Relaxed structures: Al0.25Ga0.75N/In0.0625Al0.125Ga0.8125N on GaN(10−10)

Each layer is strained to the substrate's lattice, and an alloy is one quasirandom cell.

Bulk In0.0625Al0.125Ga0.8125N, strained in its (10-10) plane (2 Al, 13 Ga, 1 In and 16 N atoms), relaxed in r2SCAN+rVV10:
32
Lattice="10.362 0 0 0 6.364 0 0 -3.182 5.542" pbc="T T T"
N 0.661 1.551 0.94
Ga 3.873 1.584 0.925
N 5.836 1.59 0.92
Ga 9.061 1.587 0.923
N 0.704 4.81 0.949
Ga 3.834 4.781 0.943
Ga 9.114 4.779 0.943
N 5.766 4.775 1.031
Al 1.301 0.006 1.847
Ga 1.291 3.173 1.843
N 3.226 3.171 1.844
N 8.432 3.186 1.849
N 3.19 0.012 1.885
Ga 6.452 -0.008 1.861
N 8.415 -0.003 1.856
Ga 6.463 3.191 1.851
N 5.707 -0.094 3.633
N 0.699 -0.009 3.646
N 5.777 3.274 3.637
Al 3.831 -0.014 3.679
Ga 9.115 -0.015 3.682
N 0.682 3.19 3.69
Ga 3.846 3.197 3.686
Ga 9.101 3.198 3.687
Ga 1.301 -1.588 4.628
N 3.244 -1.556 4.613
Ga 6.451 -1.581 4.603
N 8.421 -1.585 4.616
Ga 1.298 1.588 4.618
N 3.265 1.557 4.601
In 6.479 1.578 4.618
N 8.594 1.587 4.623

A superlattice of the two layers (12 Al, 50 Ga, 2 In and 64 N atoms), relaxed in r2SCAN:
128
Lattice="10.362 0 0 0 6.364 0 0 0 21.9805" pbc="T T T"
N 0.662 1.555 0.908
Ga 3.883 1.59 0.895
N 5.851 1.633 0.927
Ga 9.057 1.595 0.889
N 0.706 4.81 0.925
Ga 3.849 4.778 0.933
Ga 9.108 4.772 0.919
N 5.788 4.74 1.114
Al 1.3 0.011 1.813
N 8.414 0.001 1.802
Ga 1.29 3.172 1.811
N 3.232 3.169 1.819
N 8.372 3.186 1.798
N 3.204 0.017 1.856
Ga 6.457 0.023 1.872
Al 6.462 3.167 1.872
N 0.661 0.005 3.596
Al 3.873 0.009 3.637
Ga 9.062 0.009 3.635
N 0.633 3.179 3.638
Ga 3.898 3.174 3.642
Ga 9.036 3.174 3.636
N 5.779 0.051 3.698
N 5.867 3.13 3.664
Ga 1.296 1.59 4.546
N 3.254 1.559 4.53
N 8.36 1.585 4.544
Ga 1.296 4.775 4.537
N 3.266 4.805 4.517
N 8.416 4.779 4.538
Al 6.453 1.583 4.576
Ga 6.454 4.78 4.55
N 0.659 1.627 6.39
Ga 3.885 1.594 6.374
N 5.856 1.557 6.369
Ga 9.053 1.589 6.366
N 0.669 4.737 6.388
Ga 3.877 4.769 6.372
N 5.838 4.806 6.396
Ga 9.061 4.775 6.37
Ga 1.286 0.001 7.275
N 3.235 0.001 7.273
Al 6.463 0.001 7.269
N 8.37 0 7.267
Al 1.293 3.181 7.279
N 3.207 3.179 7.311
Ga 6.458 3.181 7.279
N 8.412 3.182 7.275
N 0.661 3.182 9.064
Al 3.872 3.183 9.092
N 5.779 3.213 9.108
Ga 9.063 3.186 9.101
N 5.866 6.332 9.06
N 0.634 6.363 9.104
Ga 3.897 6.361 9.097
Ga 9.038 6.359 9.097
Ga 1.296 1.591 10.008
N 3.264 1.622 9.982
Ga 6.455 1.593 9.985
N 8.416 1.595 10.011
N 3.253 4.74 9.977
Ga 1.296 4.772 10.005
Al 6.452 4.77 9.962
N 8.36 4.767 10.003
N 5.837 4.778 11.729
Ga 3.871 1.583 11.839
N 5.826 1.585 11.824
Ga 9.068 1.586 11.843
Ga 3.88 4.78 11.824
Ga 9.061 4.778 11.824
N 0.672 1.552 11.862
N 0.663 4.812 11.852
Ga 1.291 3.186 12.741
N 3.235 3.187 12.735
Ga 6.468 3.209 12.69
Ga 6.458 6.334 12.706
Al 1.299 6.359 12.748
N 8.432 3.185 12.753
N 3.196 6.358 12.775
N 8.416 6.361 12.76
N 5.786 3.288 14.486
N 5.713 6.251 14.484
N 0.706 6.355 14.545
N 0.69 3.191 14.588
Ga 3.855 3.201 14.574
Ga 9.106 3.198 14.581
Al 3.838 6.342 14.564
Ga 9.12 6.348 14.576
Ga 1.31 1.588 15.507
N 3.281 1.555 15.484
In 6.475 1.576 15.471
N 8.592 1.587 15.511
Ga 1.308 4.776 15.522
N 3.252 4.807 15.504
Ga 6.46 4.78 15.482
N 8.428 4.778 15.507
N 5.842 4.772 17.342
N 0.711 1.629 17.377
Ga 3.846 1.598 17.369
N 5.78 1.592 17.447
Ga 9.116 1.596 17.368
N 0.668 4.734 17.372
Ga 3.88 4.767 17.353
Ga 9.066 4.77 17.351
Ga 6.47 0.006 18.283
N 8.438 0.004 18.274
Al 1.308 3.188 18.272
N 3.199 3.193 18.31
Ga 6.461 3.176 18.287
N 8.423 3.18 18.277
Ga 1.298 6.357 18.269
N 3.236 6.354 18.271
N 0.689 0.006 20.113
Ga 3.857 0.014 20.111
Ga 9.104 0.013 20.109
N 5.791 0.083 20.082
N 5.718 3.096 20.065
N 0.705 3.177 20.067
Al 3.842 3.169 20.1
Ga 9.118 3.172 20.1
Ga 1.306 1.595 21.041
N 3.252 1.627 21.028
Ga 6.459 1.605 21.038
N 8.428 1.599 21.025
N 3.282 4.738 21.028
Ga 1.308 4.77 21.039
N 8.59 4.769 21.04
In 6.473 4.755 21.098
